Relaxed surfaces of GeBi2Te4 (R-3m)

Miller indices refer to the conventional cell with roughly a = 4.3 Å, c = 41.8 Å. A slab's termination, or an adsorbate's site, needn't be the most stable one. Unless it was free, the lattice is the bulk crystal's, which may come from another functional.

A (0001) slab (2 Bi, 1 Ge and 4 Te atoms), relaxed in RPBE:
7
Lattice="4.3354 0 0 -2.1677 3.7545 0 0 0 25.5474" pbc="T T F"
Te 0 0 7.107
Bi 0 2.503 8.887
Te 2.168 1.252 11.059
Ge 0 0 12.774
Te 0 2.503 14.488
Bi 2.168 1.252 16.66
Te 0 0 18.441

A (0001) slab with H added as an adsorbate (6 Bi, 3 Ge, 1 H and 12 Te atoms, net moment 1 μB), relaxed in RPBE with the first 15 atoms held:
22
Lattice="0 7.5091 0 -6.503 3.7545 0 0 0 25.5474" pbc="T T F"
Te 0 0 5.857
Te -2.168 3.755 5.857
Te -4.335 7.509 5.857
Bi -4.335 2.503 7.637
Bi 0 2.503 7.637
Bi -2.168 6.258 7.637
Te -2.168 1.252 9.809
Te -4.335 5.006 9.809
Te 0 5.006 9.809
Ge 0 0 11.524
Ge -2.168 3.755 11.524
Ge -4.335 7.509 11.524
Te -4.335 2.503 13.238
Te 0 2.503 13.238
Te -2.168 6.258 13.238
Bi -4.33 5.005 15.339
Bi -6.437 8.735 15.43
Bi -2.111 8.718 15.43
Te -6.422 3.717 17.171
Te -4.26 7.462 17.171
Te -1.907 3.606 17.489
H -0.601 2.844 18.301

A (0001) slab with H added as an adsorbate (6 Bi, 3 Ge, 1 H and 12 Te atoms), relaxed in RPBE with the first 15 atoms held:
22
Lattice="0 7.5091 0 -6.503 3.7545 0 0 0 25.5474" pbc="T T F"
Te 0 0 5.857
Te -2.168 3.755 5.857
Te -4.335 7.509 5.857
Bi -4.335 2.503 7.637
Bi 0 2.503 7.637
Bi -2.168 6.258 7.637
Te -2.168 1.252 9.809
Te -4.335 5.006 9.809
Te 0 5.006 9.809
Ge 0 0 11.524
Ge -2.168 3.755 11.524
Ge -4.335 7.509 11.524
Te -4.335 2.503 13.238
Te 0 2.503 13.238
Te -2.168 6.258 13.238
Bi -0.01 4.994 15.426
Bi -2.18 8.753 15.424
Bi -4.354 4.992 16.999
Te -1.702 3.465 17.438
Te -0.498 7.218 17.435
Te -4.35 8.052 17.437
H -4.357 4.99 18.815

A (0001) slab (6 Bi, 3 Ge and 12 Te atoms), relaxed in RPBE with the first 15 atoms held:
21
Lattice="0 7.5091 0 -6.503 3.7545 0 0 0 25.5474" pbc="T T F"
Te 0 0 5.857
Te -2.168 3.755 5.857
Te -4.335 7.509 5.857
Bi -4.335 2.503 7.637
Bi 0 2.503 7.637
Bi -2.168 6.258 7.637
Te -2.168 1.252 9.809
Te -4.335 5.006 9.809
Te 0 5.006 9.809
Ge 0 0 11.524
Ge -2.168 3.755 11.524
Ge -4.335 7.509 11.524
Te -4.335 2.503 13.238
Te 0 2.503 13.238
Te -2.168 6.258 13.238
Bi -2.169 1.26 15.422
Bi -4.334 5.014 15.422
Bi -0.001 5.01 15.398
Te -6.502 3.757 17.192
Te -2.163 3.767 17.198
Te -4.339 7.521 17.198
